Relaxed structures: amorphous SiO2/HfO2 with an oxide layer of 50% Al and 50% Tb

Each slab has the added oxide between SiO2 below and HfO2 above. Learned potentials melted, quenched and relaxed it. DFT then relaxed only its middle, for up to 12 steps.

A slab (Al4Hf24O108Si24Tb4), relaxed in r2SCAN:
164
Lattice="10.5 0 0 0 10.5 0 0 0 30" pbc="T T F"
O 4.485 0.013 5.334
O 4.401 7.62 5.397
O 4.502 2.638 5.88
Si 3.951 9.093 5.933
O 2.312 8.982 5.974
O 3.802 5.15 6.076
Si 5.057 1.201 6.331
O 6.688 1.162 6.496
O 2.048 3.235 6.708
Si 3.596 3.694 6.725
Si 4.222 6.594 6.677
O 0.42 6.954 7.111
Si 1.615 8.083 7.183
O 10.227 4.294 7.334
O 8.996 0.065 7.383
O 5.656 6.439 7.42
O 4.698 9.013 7.397
O 8.428 6.353 7.609
O 2.917 7.122 7.592
Si 7.608 0.792 7.812
O 4.47 0.941 7.848
Si 0.862 3.185 7.809
Si 9.959 5.845 7.85
O 0.477 1.61 7.992
O 0.916 9.347 7.984
Si 10.395 0.1 8.245
O 4.059 3.789 8.272
Si 6.963 6.134 8.312
Si 5.059 10.08 8.544
O 6.933 4.547 8.602
O 8.03 2.126 8.683
O 6.671 10.283 8.711
O 1.39 3.783 9.235
Si 7.261 3.27 9.541
O 9.972 5.944 9.469
O 7.264 6.843 9.746
O 10.437 0.016 9.87
Si 4.313 3.409 9.85
O 4.274 9.89 9.931
O 5.778 2.693 10.004
O 9.313 8.355 10.208
Si 8.85 6.827 10.313
O 1.499 8.189 10.39
O 3.059 2.691 10.62
O 8.316 3.641 10.713
O 4.517 4.829 10.721
Si 0.184 9.101 10.662
Si 1.602 3.529 10.823
Tb 2.848 6.652 10.882
O 0.28 2.844 11.501
O 1.857 4.947 11.521
Si 4.6 9.777 11.51
O 4.668 8.113 11.657
O 8.559 1.311 11.794
Si 9.174 2.778 11.824
O 8.921 6.304 11.798
O 5.978 10.382 11.943
O 0.219 9.352 12.25
Si 4.959 4.649 12.375
O 6.529 4.857 12.482
O 3.398 10.176 12.549
Al 7.349 0.523 12.74
O 4.272 6.091 12.94
Al 7.772 5.925 12.976
O 4.396 3.402 13.111
Si 5.13 7.476 13.117
O 8.822 3.432 13.347
O 6.713 7.393 13.363
O 8.344 9.709 13.43
Si 10.002 9.929 13.558
O 6.785 1.728 13.927
O 0.075 0.831 13.988
Si 3.482 9.803 14.14
O 4.474 8.442 14.234
Si 7.791 2.845 14.512
O 8.603 6.138 14.498
O 10.103 8.806 14.785
O 2.198 9.323 14.934
O 4.301 0.334 15.061
O 2.454 3.362 15.11
Hf 8.05 8.23 15.121
Tb 4.602 2.577 15.168
O 1.148 6.614 15.212
O 6.851 3.915 15.319
O 8.736 2.071 15.621
Tb 0.628 2.196 15.604
Al 9.97 5.936 15.577
Al 1.021 8.334 15.757
Hf 2.431 5.135 15.926
O 4.426 5.406 15.947
O 7.606 10.05 15.925
O 0.103 4.403 16.114
O 6.417 7.52 16.068
Si 8.532 0.699 16.603
Hf 6.32 5.495 16.605
O 9.241 7.21 16.605
Tb 4.958 9.153 16.677
O 10.092 0.354 16.91
O 3.966 2.429 17.24
O 1.128 8.365 17.504
O 1.137 2.601 17.722
O 1.877 5.534 17.766
O 7.794 1.341 17.868
O 8.554 4.914 17.858
O 2.47 0.15 18.095
O 5.854 4.288 18.059
Hf 0.135 4.304 18.335
O 3.792 8.054 18.282
O 8.231 8.984 18.337
O 5.616 10.083 18.413
O 6.63 6.658 18.565
Hf 8.622 7.141 18.63
Hf 0.632 10.162 18.637
Hf 2.847 2.017 18.737
Hf 7.492 3.251 18.837
Hf 2.095 7.175 19.101
O 9.408 3.097 19.546
O 10.482 6.115 19.464
Hf 7.345 10.435 19.564
O 6.51 1.809 19.803
Hf 5.509 5.564 19.837
O 3.512 5.673 19.834
Hf 4.517 9.192 19.882
O 9.348 0.047 19.955
O 1.365 3.784 19.957
O 0.839 8.667 19.986
O 3.987 2.981 20.24
O 1.249 1.065 20.263
O 6.752 4.192 20.448
O 3.777 0.362 20.552
O 6.365 8.855 20.617
O 8.886 7.637 20.703
O 3.206 8.004 20.89
Hf 0.08 2.564 21.161
Hf 2.816 4.311 21.353
Hf 5.552 2.47 21.521
Hf 10.222 6.169 21.631
O 5.98 6.479 21.595
Hf 10.124 9.57 21.615
O 6.286 0.536 21.767
O 1.741 5.906 21.911
Hf 2.645 0.815 22.146
O 9.835 4.24 22.193
Hf 7.507 7.858 22.228
O 9.793 1.072 22.289
O 1.892 2.743 22.319
O 4.526 4.367 22.42
O 1.359 9.87 22.45
O 7.314 2.946 22.484
O 0.273 7.781 22.698
Hf 2.364 7.939 22.701
O 8.449 9.537 22.845
O 8.57 6.28 22.934
O 4.361 1.558 22.97
Hf 8.083 1.196 23.404
Hf 5.168 6.08 23.444
O 3.481 9.671 23.402
Hf 5.401 10.123 23.384
Hf 8.207 4.323 23.619
O 5.966 8.151 23.554
O 3.414 6.811 23.946
O 6.553 5.081 24.418
O 8.805 2.667 24.523
O 6.641 0.504 24.574

A slab (Al4Hf24O108Si24Tb4), relaxed in r2SCAN:
164
Lattice="10.5 0 0 0 10.5 0 0 0 29" pbc="T T F"
O 0.985 2.749 5.421
O 1.237 5.369 5.548
O 4.037 5.784 5.619
O 2.121 0.061 5.795
O 10.129 0.573 5.796
O 2.299 7.861 5.773
O 9.185 4.072 6.003
Si 1.067 1.28 6.13
Si 0.334 4.105 6.118
O 6.572 4.59 6.107
Si 2.515 6.272 6.096
O 8.583 8.67 6.1
O 7.373 2.01 6.183
O 6.233 7.219 6.167
Si 5.492 5.781 6.433
Si 7.741 3.559 6.634
O 6.373 9.893 6.64
Si 1.964 9.177 6.67
Si 9.562 9.841 6.708
Si 7.108 8.425 6.799
Si 7.122 0.737 7.198
O 0.416 9.106 7.22
O 8.574 0.166 7.725
O 1.441 1.63 7.699
O 0.587 4.054 7.719
O 2.531 6.176 7.713
O 5.068 5.57 7.993
O 2.905 9.26 7.996
O 7.752 3.458 8.29
O 3.155 3.699 8.263
Si 1.657 3.068 8.435
O 7.347 8.009 8.359
O 6.284 1.317 8.454
Si 3.575 5.255 8.548
Si 6.782 2.653 9.313
O 3.293 0.95 9.451
Si 2.813 9.889 9.495
O 5.264 3.096 9.622
O 9.575 8.249 9.7
Si 7.963 8.201 9.828
O 1.242 2.992 10.002
O 3.481 5.655 10.091
O 1.282 9.722 10.13
Si 4.363 1.899 10.29
O 1.26 7.022 10.441
O 3.713 8.995 10.517
Si 0.406 8.38 10.614
O 7.554 2.706 10.715
O 7.393 9.453 10.751
O 7.396 7.113 10.952
Si 2.401 6.143 11.186
O 5.063 0.899 11.29
O 3.514 2.918 11.27
Si 1.934 3.255 11.458
O 1.758 4.819 11.86
Si 6.978 8.379 11.951
Si 3.839 8.56 12.078
O 0.067 8.653 12.167
O 9.067 1.39 12.316
Si 7.94 2.492 12.273
O 3.158 7.09 12.264
O 5.421 8.457 12.481
O 1.597 2.162 12.576
Tb 0.318 0.392 12.659
Tb 3.965 1.38 13.111
O 8.371 3.85 13.065
O 3.102 9.585 13.123
O 6.628 2.022 13.156
O 7.784 8.465 13.328
O 4.105 3.217 14.273
Tb 9.868 7.94 14.265
Si 8.225 4.716 14.438
O 9.226 5.939 14.386
O 10.408 10.194 14.608
O 5.355 0.456 14.668
Si 6.655 1.426 14.671
O 6.667 5.095 14.749
O 1.274 4.189 14.924
O 2.54 0.985 14.988
O 7.855 0.474 15.08
Tb 6.423 9.03 15.065
Al 5.378 4 15.21
Hf 2.665 9.448 15.296
O 1.267 8.09 15.62
O 6.584 2.712 15.667
Hf 2.597 2.838 15.739
O 4.351 8.405 15.663
O 9.001 3.854 15.76
O 8.442 8.687 16.035
Al 9.327 10.371 16.002
Si 0.135 4.306 16.057
O 4.193 4.022 16.574
O 0.736 2.957 16.885
O 0.209 5.538 17.084
O 9.118 1.135 17.305
O 2.782 9.596 17.343
O 10.466 9.784 17.294
O 6.283 9.413 17.39
Hf 7.944 2.707 17.532
O 3.045 1.892 17.634
O 2.857 6.977 17.713
O 6.418 7.026 17.681
Al 7.894 8.208 17.719
O 6.232 1.543 17.801
Hf 1.005 8.118 17.75
Hf 4.549 8.231 17.77
O 6.58 4.082 18.134
O 9.544 7.469 18.06
Hf 4.76 2.886 18.213
Al 0.495 3.026 18.612
O 9.344 3.74 18.635
Hf 9.792 0.091 19.084
Hf 2.765 0.309 19.064
Hf 9.891 5.724 19.067
O 8.101 9.402 19.11
Hf 6.383 0.111 19.154
Hf 2.788 5.675 19.238
Hf 6.198 5.705 19.198
O 4.488 9.63 19.235
O 1.297 4.369 19.294
O 4.387 4.441 19.388
O 1.153 9.533 19.379
O 0.881 1.584 19.505
O 8.058 1.497 19.599
O 1.052 6.872 19.612
O 4.574 6.958 19.611
O 4.497 1.571 19.73
O 8.029 6.348 19.702
O 2.783 0.383 21.301
O 6.292 0.387 21.298
O 9.793 0.386 21.294
O 2.78 5.635 21.302
O 6.29 5.64 21.298
O 9.787 5.64 21.305
O 2.785 2.908 21.5
O 6.288 2.911 21.491
O 9.786 2.914 21.492
O 2.795 8.161 21.497
O 6.295 8.164 21.489
O 9.798 8.161 21.497
Hf 1.034 1.793 21.784
Hf 4.538 1.796 21.786
Hf 8.039 1.796 21.78
Hf 1.044 7.044 21.791
Hf 4.544 7.047 21.784
Hf 8.044 7.047 21.785
Hf 2.786 4.379 22.886
Hf 6.289 4.381 22.88
Hf 9.787 4.38 22.886
Hf 2.796 9.629 22.886
Hf 6.297 9.629 22.881
Hf 9.797 9.632 22.881
O 8.048 0.42 23.249
O 1.039 0.418 23.255
O 4.541 0.42 23.254
O 1.032 3.227 23.312
O 4.54 3.231 23.311
O 8.036 3.23 23.308
O 1.038 5.668 23.263
O 4.537 5.671 23.252
O 8.035 5.672 23.258
O 1.049 8.476 23.318
O 4.551 8.479 23.312
O 8.044 8.48 23.31

A slab (Al4Hf24O108Si24Tb4), relaxed in r2SCAN:
164
Lattice="10.5 0 0 0 10.5 0 0 0 29" pbc="T T F"
O 5.09 1.649 5.42
O 2.459 2.173 5.436
O 3.092 10.142 5.403
O 7.808 2.2 5.685
O 2.63 7.328 5.71
Si 3.602 1.123 5.906
O 6.095 4.151 5.947
O 10.441 2.784 6
Si 6.279 2.517 6.137
O 2.141 4.635 6.094
O 9.418 0.23 6.164
O 0.182 6.115 6.156
Si 1.507 3.139 6.332
Si 3.26 8.761 6.253
Si 9.194 1.832 6.462
Si 1.749 6.162 6.486
O 4.846 8.746 6.477
O 8.343 5.433 6.593
O 9.32 8.074 6.72
Si 6.777 5.261 6.937
O 6.265 6.781 6.892
O 7.219 9.412 7.015
Si 9.443 6.507 7.092
Si 8.832 9.543 7.116
Si 6.088 8.315 7.383
O 3.617 1.126 7.536
O 6.202 2.205 7.736
O 2.619 8.9 7.731
O 1.699 2.822 7.927
O 8.988 1.961 8.086
O 1.749 6.509 8.093
O 6.53 4.688 8.437
Si 3.077 2.262 8.564
O 9.324 9.931 8.615
O 4.138 3.494 8.664
O 9.465 6.393 8.723
Si 5.746 3.326 8.814
Si 2.61 7.685 8.805
O 5.972 8.357 9.015
O 3.969 6.852 9.119
Si 9.186 0.887 9.346
Si 0.426 6.519 9.526
O 1.301 7.893 9.807
O 3.296 1.644 10.047
Si 5.067 7.595 10.12
O 0.078 0.944 10.178
O 7.964 1.008 10.413
O 5.782 2.909 10.367
O 0.698 5.332 10.465
O 4.071 8.665 10.842
Si 4.57 1.989 11.043
O 5.972 6.591 10.97
O 5.462 0.656 11.347
O 8.245 4.858 11.367
Si 0.38 0.063 11.552
O 9.968 9.187 11.63
O 1.976 10.245 11.587
Si 7.05 0.779 11.759
Si 7.261 6.003 11.86
O 8.218 7.316 12.088
Si 3.017 9.085 12.058
O 3.958 2.728 12.314
Tb 10.229 4.522 12.292
O 2.161 7.802 12.431
O 7.494 9.826 12.44
Si 8.75 8.735 12.613
O 10.299 0.945 12.743
O 7.121 1.74 13.047
O 2.97 5.145 13.006
O 1.433 3.091 13.235
O 6.579 5.472 13.245
O 3.953 9.582 13.314
Si 3.003 3.572 13.351
O 0.237 5.958 13.861
Hf 2.092 6.624 14.017
O 9.429 3.672 14.167
O 9.035 8.737 14.214
O 4.217 7.171 14.352
Hf 0.285 1.826 14.463
Al 5.801 6.391 14.526
Tb 7.224 3.454 14.564
O 3.611 3.305 14.803
O 6.626 7.876 14.823
Si 3.915 8.764 14.756
Tb 7.17 10.476 14.791
O 2.337 8.564 15.13
O 1.726 0.702 15.22
O 8.948 1.182 15.25
Al 8.21 7.731 15.503
Hf 10.373 4.871 15.737
O 5.657 5.04 15.653
O 8.623 6.05 15.688
O 1.948 5.461 15.803
O 4.876 9.631 15.763
O 6.164 1.75 15.852
Tb 3.861 1.511 16.108
O 0.226 2.91 16.295
O 8.13 3.37 16.635
Hf 3.831 5.113 16.591
O 7.819 9.183 16.645
Hf 1.387 9.726 16.75
Al 9.335 1.881 16.89
O 4.172 7.167 17.053
O 3.696 3.288 17.348
O 10.282 0.279 17.367
O 1.517 7.873 17.495
Hf 5.799 8.415 17.544
O 2.854 0.169 17.56
Al 6.604 2.177 17.593
O 6.825 6.807 17.552
O 9.919 5.314 17.658
Hf 7.745 5.11 17.761
O 8.091 1.352 18.122
O 5.181 1.354 18.388
O 6.278 3.733 18.424
Hf 8.625 9.835 18.417
O 3.898 5.355 18.713
O 9.691 8.26 18.705
Hf 2.904 7.389 18.797
O 4.502 8.798 18.973
Hf 4.305 3.489 19.267
Hf 10.117 6.484 19.302
O 6.995 9.191 19.254
Hf 3.722 0.17 19.391
O 1.555 5.942 19.538
O 8.288 5.573 19.592
O 2.169 9.191 19.632
O 2.94 2.059 19.684
O 0.351 0.329 21.155
O 5.601 0.324 21.166
O 0.346 3.825 21.155
O 5.596 3.819 21.168
O 0.348 7.326 21.157
O 5.598 7.315 21.168
O 2.88 0.324 21.35
O 8.129 0.322 21.36
O 2.876 3.828 21.353
O 8.123 3.819 21.368
O 2.878 7.326 21.352
O 8.126 7.321 21.363
Hf 1.763 2.075 21.634
Hf 1.762 5.576 21.636
Hf 1.763 9.076 21.636
Hf 7.012 2.069 21.655
Hf 7.012 5.57 21.654
Hf 7.015 9.071 21.65
Hf 4.346 0.322 22.747
Hf 9.604 0.323 22.745
Hf 4.345 3.823 22.749
Hf 9.603 3.82 22.747
Hf 4.345 7.322 22.749
Hf 9.602 7.322 22.746
O 0.399 2.075 23.112
O 5.642 2.069 23.127
O 0.398 5.573 23.113
O 5.643 5.568 23.127
O 0.397 9.078 23.111
O 5.641 9.072 23.118
O 3.199 2.075 23.163
O 8.456 2.069 23.18
O 3.199 5.576 23.168
O 8.457 5.573 23.177
O 3.199 9.074 23.171
O 8.456 9.074 23.177

A slab (Al4Hf24O108Si24Tb4), relaxed in r2SCAN:
164
Lattice="10.5 0 0 0 10.5 0 0 0 29" pbc="T T F"
O 4.387 8.602 5.299
O 2.157 7.042 5.439
O 7.006 9.18 5.464
O 1.742 9.541 5.517
O 4.971 0.527 5.709
O 9.665 8.575 5.726
Si 2.89 8.423 5.874
Si 5.517 9.542 6.015
O 10.315 5.756 6.118
O 10.125 0.453 6.246
O 5.868 2.868 6.153
O 2.182 4.626 6.178
O 7.888 6.806 6.222
O 8.047 4.34 6.323
Si 8.16 8.385 6.297
Si 0.329 9.527 6.336
Si 1.388 6 6.416
O 3.144 2.26 6.461
Si 4.702 1.822 6.62
O 0.4 2.81 6.637
Si 8.85 5.644 6.787
Si 1.938 3.24 6.941
Si 7.188 3.207 7.045
Si 9.874 1.693 7.218
O 8.286 2.009 7.2
O 3.113 8.473 7.491
O 5.635 9.435 7.629
O 1.496 6.551 7.947
O 8.072 8.752 7.892
O 0.643 9.047 7.874
O 4.987 1.571 8.213
O 8.966 5.626 8.41
Si 1.843 8.073 8.415
O 1.97 3.516 8.526
O 6.578 3.609 8.515
O 10.328 1.296 8.703
Si 6.776 9.222 8.755
Si 5.54 2.647 9.334
O 6.856 7.615 9.474
Si 8.318 6.606 9.671
O 4.19 3.333 9.935
Si 2.549 3.178 9.979
O 1.735 8.134 10.011
O 6.746 10.11 10.07
Si 0.415 1.132 10.19
O 9.555 7.607 10.157
O 1.984 1.661 10.299
O 6.391 2.188 10.612
O 0.145 10.102 10.577
O 7.627 5.642 10.726
Si 0.289 8.495 10.769
O 2.053 4.318 10.985
O 10.1 2.114 11.159
Tb 5.662 6.315 11.294
O 5.008 8.506 11.534
Si 6.302 9.458 11.547
Si 6.524 1.783 12.169
O 5.723 0.334 12.307
O 0.525 8.333 12.336
O 7.479 8.827 12.415
Si 2.317 4.8 12.527
O 8.05 1.452 12.634
Si 9.434 2.318 12.601
O 3.811 5.439 12.623
O 9.017 3.861 12.744
O 1.263 5.954 12.929
O 5.86 2.805 13.18
O 6.074 6.386 13.342
O 2.089 3.416 13.355
O 8.627 6.394 13.482
Si 1.237 7.487 13.526
O 2.802 8.002 13.728
Tb 4.071 9.897 13.7
O 10.457 1.872 13.787
Si 8.804 4.893 13.965
Hf 7.417 7.832 14.2
O 2.428 0.894 14.261
Si 1.484 2.223 14.275
Hf 4.366 6.658 14.353
O 5.411 8.446 14.607
O 0.452 7.688 14.886
O 7.618 4.27 15.006
O 10.094 4.796 14.955
O 4.976 0.898 15.191
Hf 6.023 2.72 15.19
O 2.662 5.509 15.323
O 8.58 9.158 15.301
O 1.616 2.676 15.851
O 5.141 5.842 15.953
O 4.385 3.203 16.115
O 8.184 6.838 16.085
Al 9.726 7.936 16.112
Hf 3.326 1.239 16.329
Hf 0.98 4.926 16.308
Al 3.863 4.827 16.473
O 7.162 2.055 16.63
Tb 8.328 0.211 16.911
Hf 8.199 5.054 16.896
O 2.989 9.86 16.913
O 0 6.549 17.152
O 9.904 3.962 17.404
O 2.674 4.581 17.748
O 9.908 8.994 17.709
O 6.564 4.442 17.96
O 3.904 1.446 18.204
O 9.569 1.196 18.429
O 6.831 0.007 18.48
O 2.828 7.279 18.464
O 6.565 7.428 18.632
Tb 6.271 2.183 18.828
Hf 3.015 9.188 18.811
O 8.677 5.65 19.018
Hf 10.011 7.224 19.038
O 1.793 0.47 19.367
Hf 9.997 3.877 19.377
Al 6.564 9.031 19.38
Hf 10.399 10.288 19.403
Hf 2.785 5.593 19.468
Hf 6.49 5.752 19.516
Al 2.906 1.995 19.592
O 0.724 5.684 19.591
O 1.396 3.067 19.809
O 1.035 8.5 19.8
O 4.765 8.978 19.763
O 4.464 2.99 19.926
O 8.197 3.116 19.866
O 8.45 8.569 19.872
O 4.643 5.897 19.966
O 2.968 4.537 21.461
O 6.47 4.533 21.46
O 9.967 4.536 21.459
O 2.974 9.782 21.456
O 6.469 9.785 21.458
O 9.975 9.787 21.455
O 2.971 2.008 21.646
O 6.473 7.255 21.648
O 6.466 2.008 21.651
O 9.968 2.01 21.653
O 2.968 7.257 21.657
O 9.965 7.259 21.654
Hf 1.219 3.126 21.939
Hf 4.717 3.127 21.941
Hf 8.217 3.125 21.942
Hf 1.218 8.373 21.939
Hf 4.721 8.373 21.94
Hf 8.218 8.375 21.939
Hf 2.971 0.538 23.038
Hf 6.467 0.54 23.042
Hf 9.97 0.538 23.04
Hf 2.965 5.787 23.046
Hf 6.469 5.789 23.043
Hf 9.964 5.788 23.045
O 1.216 4.492 23.415
O 4.715 4.495 23.416
O 8.216 4.495 23.415
O 1.223 9.742 23.41
O 4.722 9.745 23.413
O 8.222 9.748 23.407
O 1.222 1.684 23.463
O 4.716 1.688 23.469
O 8.216 1.688 23.468
O 1.212 6.934 23.469
O 4.721 6.936 23.467
O 8.214 6.94 23.474

A slab (Al4Hf24O108Si24Tb4), relaxed in r2SCAN:
164
Lattice="10.5 0 0 0 10.5 0 0 0 29" pbc="T T F"
O 2.104 0.169 5.442
O 1.002 2.716 5.379
O 2.278 7.878 5.401
O 9.487 4.816 5.497
O 1.642 5.239 5.508
O 3.65 2.209 5.645
O 10.461 9.365 5.704
Si 0.465 4.179 5.922
Si 2.14 1.703 5.994
Si 1.547 9.244 5.983
O 6.905 5.936 6.145
O 4.192 6.049 6.087
Si 2.596 6.413 6.106
O 9.032 7.354 6.087
O 7.857 9.764 6.05
O 5.622 3.816 6.244
O 6.033 1.217 6.416
Si 8.516 5.862 6.358
Si 9.152 8.893 6.516
Si 4.952 2.414 6.592
Si 5.515 5.344 6.759
Si 6.982 0.121 7.118
O 0.287 3.91 7.512
O 2.01 1.713 7.63
O 1.738 9.137 7.587
O 2.138 6.531 7.661
O 8.753 5.523 7.922
O 6.092 9.52 7.948
O 8.085 0.843 8.102
O 4.447 2.524 8.143
O 9.304 9.105 8.151
O 5.449 5.414 8.395
O 3.814 0.083 8.51
Si 2.284 7.912 8.483
Si 9.769 4.477 8.612
Si 3.244 1.565 8.672
O 3.886 8.082 8.732
Si 4.805 9.402 8.919
Si 8.972 10.368 9.157
O 0.244 5.372 9.557
O 10.357 0.534 9.746
O 8.943 3.543 9.65
Si 6.23 5.491 9.743
O 1.57 7.717 9.882
O 2.415 1.745 10.057
O 7.117 6.642 10.184
O 5.352 9.532 10.402
O 8 9.925 10.397
Si 0.585 6.604 10.551
Si 0.987 1.247 10.742
O 5.836 4.315 10.715
O 9.817 7.395 11.024
O 0.242 2.576 11.33
Si 9.28 3.295 11.263
Si 6.658 9.733 11.325
O 1.479 5.874 11.722
O 8.146 2.274 11.779
O 1.476 0.298 11.947
O 6.373 0.516 12.25
O 3.727 4.434 12.173
O 9.196 4.611 12.204
Tb 8.207 6.838 12.184
Si 5.322 4.282 12.272
O 6.702 8.494 12.36
Si 2.453 5.224 12.782
O 3.66 9.258 12.771
Si 7.04 1.827 12.876
O 5.819 2.926 12.929
O 5.935 5.561 13.077
Si 2.199 9.877 13.076
O 1.163 8.702 13.468
O 1.698 4.258 13.845
O 3.033 6.415 13.786
O 9.629 6.908 13.885
Tb 5.001 8.081 13.925
O 7.662 1.587 14.33
Tb 10.02 4.819 14.374
O 2.496 0.286 14.48
Al 1.709 7.491 14.558
O 7.11 7.2 14.723
Al 6.538 5.523 14.779
O 7.665 4.241 14.951
Al 8.756 7.536 15.268
O 2.881 8.384 15.505
Al 8.167 2.664 15.577
Si 3.256 9.962 15.641
Tb 2.947 4.731 15.699
O 1.139 6.212 15.684
O 4.896 9.698 15.731
O 5.062 5.881 15.757
O 9.892 3.083 15.85
O 4.173 3.005 16.051
O 9.354 8.969 16.072
O 9.091 6.15 16.317
O 3.043 0.036 17.172
O 8.089 2.083 17.279
O 1.305 4.258 17.469
Hf 0.096 6.178 17.519
O 6.461 4.409 17.648
O 1.186 8.03 17.622
O 6.457 8.052 17.594
Hf 5.015 2.874 17.729
Hf 5.428 6.232 17.71
Hf 10.215 9.448 17.713
O 0.514 0.889 17.75
O 5.756 0.957 17.836
Hf 10.105 2.761 17.846
Hf 4.947 9.589 17.894
O 3.934 4.875 18.169
O 4.017 7.601 18.236
O 9.474 4.693 18.496
O 9.421 7.565 18.624
O 8.627 9.967 18.838
O 3.442 2.447 18.941
Hf 2.184 0.825 19.038
Hf 7.429 1.072 19.079
Hf 2.322 4.234 19.2
Hf 7.697 4.256 19.248
Hf 2.349 8.071 19.229
Hf 7.645 8.13 19.212
O 3.545 9.807 19.437
O 8.822 2.506 19.538
O 1.031 2.664 19.634
O 1.437 6.145 19.551
O 6.632 6.205 19.555
O 6.245 2.767 19.677
O 0.99 9.65 19.661
O 6.263 9.686 19.657
O 2.233 0.939 21.314
O 7.48 0.935 21.302
O 2.236 4.436 21.32
O 7.483 4.442 21.304
O 2.233 7.932 21.313
O 7.482 7.933 21.308
O 4.953 0.927 21.502
O 10.209 0.937 21.503
O 4.959 4.43 21.511
O 10.21 4.434 21.508
O 4.957 7.928 21.508
O 10.208 7.935 21.502
Hf 0.827 2.685 21.802
Hf 6.07 2.679 21.785
Hf 0.827 6.185 21.799
Hf 6.076 6.18 21.796
Hf 0.825 9.684 21.793
Hf 6.071 9.68 21.791
Hf 3.489 0.926 22.898
Hf 8.736 0.934 22.887
Hf 3.492 4.427 22.904
Hf 8.737 4.434 22.89
Hf 3.489 7.926 22.899
Hf 8.74 7.934 22.89
O 2.197 2.679 23.277
O 4.641 2.674 23.321
O 7.445 2.686 23.253
O 9.885 2.683 23.323
O 2.197 6.186 23.276
O 4.641 6.176 23.326
O 7.447 6.185 23.269
O 9.886 6.186 23.317
O 2.197 9.684 23.265
O 4.64 9.676 23.324
O 7.445 9.69 23.26
O 9.886 9.684 23.316

A slab (Al4Hf24O108Si24Tb4), relaxed in r2SCAN:
164
Lattice="10.5 0 0 0 10.5 0 0 0 29" pbc="T T F"
O 3.56 4.599 5.326
O 1.228 3.155 5.529
O 6.222 5.467 5.58
O 5.62 2.829 5.653
O 1.014 5.761 5.679
O 0.452 0.403 5.924
O 6.392 0.08 6.037
Si 5.069 4.354 5.973
Si 2.032 4.522 5.978
O 8.871 6.285 5.994
O 6.923 8.059 6.102
O 0.21 8.219 6.184
Si 7.275 6.494 6.335
Si 0.953 1.858 6.49
Si 10.4 6.647 6.481
Si 6.131 1.59 6.605
Si 7.186 9.444 6.916
Si 10.399 9.663 6.857
O 8.786 9.761 7.027
O 2.431 1.623 7.1
O 7.603 1.926 7.164
O 10.278 2.245 7.544
O 4.848 4.446 7.58
O 2.263 4.556 7.59
O 5.017 1.381 7.758
O 8.531 4.134 7.92
O 7.056 6.276 7.927
Si 8.781 2.547 8.052
O 0.083 6.417 8.091
Si 3.51 1.493 8.292
O 0.661 9.747 8.302
Si 3.548 4.322 8.549
O 6.623 9.384 8.451
Si 7.683 5.137 8.858
O 3.064 0.186 9.101
O 3.448 2.837 9.196
Si 10.442 5.553 9.445
O 8.851 2.125 9.582
Si 1.484 10.433 9.557
O 0.3 4.003 9.693
O 3.246 5.289 9.806
O 8.881 5.849 9.845
O 0.884 1.395 9.899
O 6.736 4.437 9.936
Si 6.87 9.389 10.051
Si 10.283 2.521 10.313
O 0.915 6.496 10.424
O 6.01 8.039 10.438
O 6.278 0.338 10.56
O 8.354 9.135 10.586
Si 2.506 6.231 10.894
O 1.323 9.47 10.898
O 3.525 7.475 11.008
Si 5.081 7.278 11.488
Si 6.51 4.465 11.579
Tb 9.763 7.923 11.604
O 5.351 5.668 11.669
Si 5.858 1.231 11.848
O 9.907 2.62 11.814
O 6.16 2.87 11.883
O 4.29 1.049 12.108
O 2.214 5.823 12.422
O 7.668 5.033 12.521
Si 1.473 9.803 12.577
O 1.628 0.867 12.739
O 2.095 3.272 12.778
O 5.367 8.009 12.921
Al 3.058 1.839 13.046
O 6.734 0.541 13.072
O 0.084 9.219 13.16
O 2.729 9.096 13.284
Si 1.739 4.672 13.448
O 9.423 6.818 13.445
Tb 10.339 2.27 13.841
O 0.195 4.592 13.889
Al 8.889 5.077 13.867
Al 4.263 8.898 13.989
O 4.054 2.406 14.427
O 5.383 4.624 14.387
Si 6.872 10.134 14.432
O 8.516 3.389 14.472
O 7.582 8.676 14.56
Tb 6.158 6.663 14.749
O 2.672 4.812 14.788
Si 4.024 3.931 14.979
O 5.303 10 14.996
O 4.09 7.499 15.063
Tb 6.631 2.751 15.192
O 7.765 0.677 15.317
O 1.142 1.342 15.251
Hf 9.498 7.761 15.31
O 8.174 5.937 15.4
O 0.975 7.217 15.623
Al 2.587 7.883 15.82
O 2.767 9.584 16.236
O 9.769 9.589 16.343
O 4.361 3.84 16.543
Hf 1.001 0.276 16.807
O 6.989 3.793 17.045
O 6.152 1.319 17.147
O 5.986 6.468 17.185
O 9.52 6.911 17.198
Hf 8.202 0.241 17.26
Hf 4.383 0.259 17.273
O 2.8 6.987 17.348
O 2.792 1.435 17.363
O 9.844 1.461 17.402
Hf 0.831 6.022 17.534
Hf 8.109 5.422 17.669
O 10.018 4.453 17.756
Hf 4.197 5.423 17.823
O 7.191 9.187 17.814
O 2.281 4.531 18.059
O 4.472 9.198 18.481
O 1.435 9.694 18.587
Hf 6.342 2.77 18.775
Hf 6.199 7.839 18.827
Hf 2.871 2.763 18.875
Hf 9.656 2.794 18.899
Hf 2.629 8.302 18.996
O 4.692 4.007 19.105
O 4.552 1.433 19.208
O 7.984 1.396 19.16
O 7.975 3.991 19.24
O 7.722 6.639 19.256
O 1.135 6.81 19.291
O 1.027 2.075 19.35
O 4.456 6.759 19.374
O 2.753 2.692 20.983
O 6.256 2.696 20.981
O 9.748 2.699 20.985
O 2.769 7.941 20.977
O 6.263 7.945 20.977
O 9.755 7.946 20.983
O 2.758 0.166 21.172
O 6.262 0.169 21.172
O 9.76 0.168 21.175
O 2.762 5.414 21.176
O 6.262 5.417 21.179
O 9.762 5.42 21.186
Hf 1.009 1.282 21.466
Hf 4.51 1.283 21.461
Hf 8.01 1.288 21.464
Hf 1.014 6.53 21.466
Hf 4.513 6.532 21.463
Hf 8.01 6.536 21.469
Hf 2.76 3.946 22.569
Hf 6.258 3.946 22.569
Hf 9.757 3.947 22.573
Hf 2.764 9.194 22.561
Hf 6.263 9.197 22.561
Hf 9.761 9.199 22.566
O 1.004 2.65 22.939
O 4.509 2.652 22.936
O 8.003 2.654 22.941
O 1.019 7.901 22.933
O 4.517 7.903 22.934
O 8.007 7.905 22.941
O 1.014 5.092 22.998
O 4.508 5.096 22.994
O 8.008 5.097 22.998
O 1.012 10.341 22.992
O 4.511 10.345 22.986
O 8.013 10.348 22.989
